Relaxed surfaces of GdSc23Te12S24 (Pmm2)

Miller indices refer to the conventional cell with roughly a = 11.7 Å, b = 10.2 Å, c = 12.6 Å. A slab's termination, or an adsorbate's site, needn't be the most stable one. Unless it was free, the lattice is the bulk crystal's, which may come from another functional.

A (021) slab (3 Gd, 72 S, 69 Sc and 36 Te atoms, net moment 21 μB), relaxed in r2SCAN+rVV10 with the first 60 atoms held:
180
Lattice="11.7285 0 0 0 27.1406 0 0 0 27.7546" pbc="T T F"
S 0 1.328 12.433
S 3.911 1.334 12.439
S 7.818 1.334 12.439
S 2.064 8.054 12.411
S 5.864 8.097 12.429
S 9.664 8.054 12.411
S 0 14.897 12.438
S 3.911 14.905 12.437
S 7.818 14.905 12.437
S 1.982 21.668 12.429
S 5.864 21.689 12.438
S 9.746 21.668 12.429
Sc 1.952 2.881 13.069
Sc 5.864 2.873 13.076
Sc 9.776 2.881 13.069
Gd 0 9.722 13.087
Sc 3.94 9.666 13.064
Sc 7.789 9.666 13.064
Sc 1.952 16.454 13.062
Sc 5.864 16.453 13.051
Sc 9.776 16.454 13.062
Sc 0 23.209 13.053
Sc 3.913 23.238 13.065
Sc 7.816 23.238 13.065
Te 3.922 18.459 13.797
Te 7.807 18.459 13.797
Te 3.922 4.832 13.936
Te 7.807 4.832 13.936
Te 0 4.868 13.859
Te 2.04 11.737 13.903
Te 5.864 11.681 13.881
Te 9.689 11.737 13.903
Te 0 18.431 13.876
Te 1.95 25.217 13.866
Te 5.864 25.229 13.871
Te 9.778 25.217 13.866
Sc 0 0.065 14.672
Sc 3.905 0.067 14.673
Sc 7.823 0.067 14.673
Sc 1.986 6.828 14.672
Sc 9.742 6.828 14.672
Sc 5.864 6.859 14.683
Sc 0 13.667 14.685
Sc 3.936 13.707 14.701
Sc 7.793 13.707 14.701
Sc 1.986 20.405 14.656
Sc 5.864 20.434 14.67
Sc 9.742 20.405 14.656
S 0 21.942 15.212
S 1.95 1.618 15.301
S 5.864 1.612 15.298
S 9.779 1.618 15.301
S 0 8.318 15.343
S 3.916 8.414 15.307
S 7.813 8.414 15.307
S 1.953 15.229 15.317
S 9.776 15.229 15.317
S 5.864 15.268 15.333
S 3.916 21.986 15.304
S 7.813 21.986 15.304
S 1.983 10.215 7.704
S 5.864 10.222 7.74
S 9.746 10.215 7.704
S 0 16.991 7.749
S 3.899 16.991 7.741
S 7.829 16.991 7.741
S 2.126 23.69 7.697
S 9.603 23.69 7.697
S 0 3.442 7.756
S 3.914 3.453 7.759
S 7.814 3.453 7.759
S 5.864 23.769 7.763
Gd 0 25.154 8.307
Sc 0 11.56 8.41
Sc 1.954 4.794 8.526
Sc 5.864 4.803 8.523
Sc 9.774 4.794 8.526
Sc 3.914 11.573 8.509
Sc 7.814 11.573 8.509
Sc 1.951 18.344 8.518
Sc 5.864 18.327 8.508
Sc 9.777 18.344 8.518
Sc 3.948 25.139 8.539
Sc 7.781 25.139 8.539
Te 3.915 6.939 8.881
Te 7.813 6.939 8.881
Te 1.949 13.685 8.947
Te 5.864 13.703 8.935
Te 9.78 13.685 8.947
Te 0 20.493 8.888
Te 2.017 0.187 8.953
Te 5.864 0.154 8.978
Te 9.711 0.187 8.953
Te 0 6.915 8.959
Te 3.925 20.435 9.023
Te 7.804 20.435 9.023
Sc 0 2.065 9.901
Sc 3.926 2.105 9.92
Sc 7.803 2.105 9.92
Sc 1.976 8.844 9.866
Sc 9.752 8.844 9.866
Sc 5.864 8.853 9.888
Sc 0 15.619 9.895
Sc 3.903 15.619 9.892
Sc 7.825 15.619 9.892
Sc 1.978 22.39 9.894
Sc 5.864 22.406 9.914
Sc 9.75 22.39 9.894
S 0 10.375 10.521
S 3.913 10.385 10.637
S 7.815 10.385 10.637
S 5.864 17.141 10.63
S 1.95 17.153 10.641
S 9.779 17.153 10.641
S 0 23.899 10.606
S 1.95 3.614 10.657
S 5.864 3.648 10.671
S 9.779 3.614 10.657
S 3.912 23.947 10.657
S 7.817 23.947 10.657
S 1.968 6.128 17.101
S 5.864 6.143 17.098
S 9.761 6.128 17.101
S 0 12.919 17.085
S 3.921 12.938 17.099
S 7.807 12.938 17.099
S 2.043 19.679 17.087
S 5.864 19.702 17.09
S 9.686 19.679 17.087
S 0 26.475 17.096
S 3.909 26.507 17.098
S 7.819 26.507 17.098
Sc 1.948 0.897 17.829
Sc 5.864 0.912 17.828
Sc 9.781 0.897 17.829
Sc 3.911 7.672 17.845
Sc 7.818 7.672 17.845
Sc 1.954 14.455 17.841
Sc 9.775 14.455 17.841
Sc 0 7.642 17.86
Sc 5.864 14.461 17.867
Sc 3.935 21.247 17.855
Sc 7.794 21.247 17.855
Gd 0 21.34 17.901
Te 5.864 23.262 18.642
Te 0 2.84 18.74
Te 0 16.403 18.679
Te 3.909 2.833 18.763
Te 7.82 2.833 18.763
Te 1.952 9.599 18.774
Te 5.864 9.603 18.789
Te 9.776 9.599 18.774
Te 3.912 16.349 18.884
Te 7.817 16.349 18.884
Te 2.05 23.205 19.056
Te 9.679 23.205 19.056
Sc 1.962 4.949 19.227
Sc 9.766 4.949 19.227
Sc 5.864 4.955 19.222
Sc 0 11.727 19.208
Sc 3.907 11.729 19.215
Sc 7.821 11.729 19.215
Sc 1.982 18.488 19.224
Sc 5.864 18.506 19.219
Sc 9.747 18.488 19.224
Sc 0 25.335 19.253
Sc 3.926 25.375 19.254
Sc 7.803 25.375 19.254
S 0 6.282 20.007
S 3.913 6.302 19.997
S 7.815 6.302 19.997
S 1.95 13.074 19.984
S 5.864 13.064 19.999
S 9.779 13.074 19.984
S 3.928 19.864 19.994
S 7.8 19.864 19.994
S 1.943 26.712 19.994
S 5.864 26.727 20.02
S 9.785 26.712 19.994
S 0 19.726 20.086

A (010) slab (2 Gd, 48 S, 46 Sc and 24 Te atoms, net moment 14 μB), relaxed in r2SCAN+rVV10 with the first 60 atoms held:
120
Lattice="11.7285 0 0 0 12.5779 0 0 0 33.2839" pbc="T T F"
Te 5.864 0.025 12.784
Te 2.04 0.085 12.784
Te 9.689 0.085 12.784
Sc 0 2.167 12.784
Sc 3.936 2.21 12.784
Sc 7.793 2.21 12.784
S 1.953 3.853 12.784
S 5.864 3.895 12.784
S 9.776 3.853 12.784
S 2.064 8.689 12.784
S 5.864 8.735 12.784
S 9.664 8.689 12.784
Sc 3.94 10.428 12.784
Sc 7.789 10.428 12.784
Gd 0 10.489 12.784
S 0 2.463 15.328
S 3.911 2.471 15.332
S 7.818 2.471 15.332
Sc 1.952 4.141 15.335
Sc 5.864 4.136 15.344
Sc 9.776 4.141 15.335
Te 0 6.28 15.322
Sc 1.986 8.401 15.34
Sc 5.864 8.434 15.338
Sc 9.742 8.401 15.34
S 3.916 10.11 15.333
S 7.813 10.11 15.333
Te 3.922 6.276 15.406
Te 7.807 6.276 15.406
S 0 10.035 15.402
Te 5.864 0 17.878
Sc 0 2.133 17.878
Sc 3.905 2.135 17.878
Sc 7.823 2.135 17.878
S 1.95 3.809 17.878
S 5.864 3.802 17.878
S 9.779 3.809 17.878
S 1.982 8.737 17.878
S 9.746 8.737 17.878
S 5.864 8.759 17.878
Sc 0 10.399 17.878
Sc 3.913 10.431 17.878
Sc 7.816 10.431 17.878
Te 1.95 12.565 17.878
Te 9.778 12.565 17.878
Te 3.922 6.276 20.35
Te 7.807 6.276 20.35
S 0 2.463 20.427
S 3.911 2.471 20.424
S 7.818 2.471 20.424
Sc 1.952 4.141 20.421
Sc 5.864 4.136 20.411
Sc 9.776 4.141 20.421
Te 0 6.28 20.434
Sc 1.986 8.401 20.416
Sc 5.864 8.434 20.418
Sc 9.742 8.401 20.416
S 0 10.035 20.354
S 3.916 10.11 20.423
S 7.813 10.11 20.423
Te 1.951 12.558 7.175
Te 5.864 12.569 7.171
Te 9.778 12.558 7.175
S 5.864 3.656 7.648
S 1.984 8.868 7.626
S 9.745 8.868 7.626
S 1.951 3.657 7.662
S 9.778 3.657 7.662
S 5.864 8.891 7.657
Sc 0 10.386 7.74
Sc 0 2.108 7.842
Sc 3.907 2.114 7.836
Sc 7.821 2.114 7.836
Sc 3.914 10.438 7.825
Sc 7.815 10.438 7.825
Sc 5.864 4.133 10.145
Sc 1.974 8.422 10.14
Sc 9.755 8.422 10.14
S 0 10.104 10.15
Sc 1.954 4.132 10.162
Sc 9.774 4.132 10.162
Te 0 6.283 10.219
Te 3.917 6.28 10.166
Te 7.812 6.28 10.166
Sc 5.864 8.444 10.158
S 0 2.415 10.266
S 3.915 2.424 10.259
S 7.814 2.424 10.259
S 3.911 10.159 10.252
S 7.818 10.159 10.252
S 1.955 3.894 22.946
S 5.864 3.938 22.946
S 9.774 3.894 22.946
S 5.864 8.672 22.948
Te 5.864 0.006 22.984
Te 2.038 0.072 22.968
Te 9.69 0.072 22.968
Sc 0 2.165 23.029
Sc 3.938 2.205 23.034
Sc 7.791 2.205 23.034
S 2.053 8.624 22.958
S 9.676 8.624 22.958
Sc 3.937 10.401 23.051
Sc 7.792 10.401 23.051
Gd 0 10.466 23.069
Sc 1.95 4.134 25.376
Sc 9.779 4.134 25.376
Sc 5.864 4.156 25.384
Sc 1.986 8.354 25.396
Sc 5.864 8.388 25.384
Sc 9.742 8.354 25.396
S 0 2.577 25.53
S 3.919 2.608 25.541
S 7.809 2.608 25.541
S 3.92 9.938 25.554
S 7.809 9.938 25.554
S 0 9.835 25.695
Te 0 6.231 26.04
Te 3.916 6.26 26.101
Te 7.813 6.26 26.101

A (101) slab (2 Gd, 48 S, 46 Sc and 24 Te atoms, net moment 14 μB), relaxed in r2SCAN+rVV10 with the first 40 atoms held:
120
Lattice="10.1879 0 0 0 17.1978 0 0 0 30.2377" pbc="T T F"
S 5.094 15.742 13.448
S 2.549 7.133 13.455
S 7.639 7.133 13.455
S 0 15.712 13.48
Sc 5.094 1.102 13.737
Te 0 3.981 13.73
Te 5.094 3.999 13.713
Sc 0 6.884 13.655
Sc 5.094 6.901 13.676
Sc 2.556 9.698 13.701
Sc 7.632 9.698 13.701
Te 2.538 12.605 13.707
Te 7.65 12.605 13.707
Sc 2.551 15.5 13.676
Sc 7.637 15.5 13.676
Sc 0 1.068 13.81
S 0 9.435 13.84
S 5.094 9.456 13.933
S 2.548 0.86 13.97
S 7.64 0.86 13.97
S 5.094 1.219 16.306
S 2.618 9.858 16.268
S 7.57 9.858 16.268
S 0 1.151 16.369
Sc 2.56 0.974 16.534
Sc 7.627 0.974 16.534
Sc 5.094 9.592 16.516
Sc 0 3.698 16.631
Sc 5.094 3.774 16.602
Te 0 6.545 16.569
Te 5.094 6.678 16.567
Gd 0 9.527 16.577
Sc 2.556 12.408 16.607
Sc 7.632 12.408 16.607
Te 2.622 15.283 16.572
Te 7.566 15.283 16.572
S 2.548 3.524 16.827
S 7.64 3.524 16.827
S 5.094 12.16 16.833
S 0 12.251 16.86
S 2.65 2.038 7.375
S 7.538 2.038 7.375
S 5.094 10.56 7.501
S 0 10.469 7.556
Gd 0 1.471 7.944
Te 2.57 7.246 7.923
Te 7.617 7.246 7.923
Te 0 15.668 7.915
Te 5.094 15.846 7.923
Sc 5.094 1.582 8.05
Sc 2.565 10.126 8.071
Sc 7.623 10.126 8.071
Sc 2.559 4.398 8.207
Sc 7.628 4.398 8.207
Sc 5.094 12.958 8.204
S 0 4.209 8.293
S 5.094 4.179 8.315
S 2.548 12.706 8.286
S 7.64 12.706 8.286
Sc 0 12.846 8.253
S 2.546 4.45 10.695
S 7.642 4.45 10.695
S 0 13.007 10.735
S 5.094 13.061 10.688
Te 5.094 1.345 10.848
Sc 2.549 7.041 10.827
Sc 7.638 7.041 10.827
Te 2.663 9.934 10.845
Te 7.525 9.934 10.845
Sc 0 15.614 10.832
Sc 5.094 15.652 10.81
Te 0 1.315 10.905
Sc 0 4.244 10.862
Sc 5.094 4.261 10.865
Sc 2.552 12.855 10.859
Sc 7.636 12.855 10.859
S 0 6.79 11.103
S 5.094 6.793 11.118
S 2.544 15.391 11.113
S 7.644 15.391 11.113
S 0 3.856 19.194
S 5.094 3.884 19.164
S 2.548 12.482 19.174
S 7.64 12.482 19.174
Te 2.602 0.732 19.417
Te 7.585 0.732 19.417
Sc 0 6.398 19.447
Sc 5.094 6.418 19.425
Te 5.094 9.334 19.414
Sc 2.551 15.015 19.435
Sc 7.637 15.015 19.435
Sc 2.551 3.624 19.467
Sc 7.637 3.624 19.467
Sc 5.094 12.228 19.469
Sc 0 12.253 19.485
S 2.544 6.22 19.596
S 7.644 6.22 19.596
Te 0 9.333 19.553
S 0 14.843 19.593
S 5.094 14.819 19.603
S 0 6.539 22.029
S 5.094 6.548 21.996
S 2.547 15.15 22.008
S 7.641 15.15 22.008
Sc 2.549 6.32 22.082
Sc 7.639 6.32 22.082
Sc 0 14.932 22.079
Sc 5.094 14.921 22.083
Sc 2.551 0.545 22.196
Sc 7.637 0.545 22.196
Sc 5.094 9.141 22.204
Sc 0 9.134 22.304
Te 2.559 3.437 22.36
Te 7.628 3.437 22.36
Te 0 12.05 22.384
Te 5.094 12.033 22.363
S 0 0.139 22.729
S 5.094 0.127 22.745
S 2.556 8.714 22.785
S 7.631 8.714 22.785
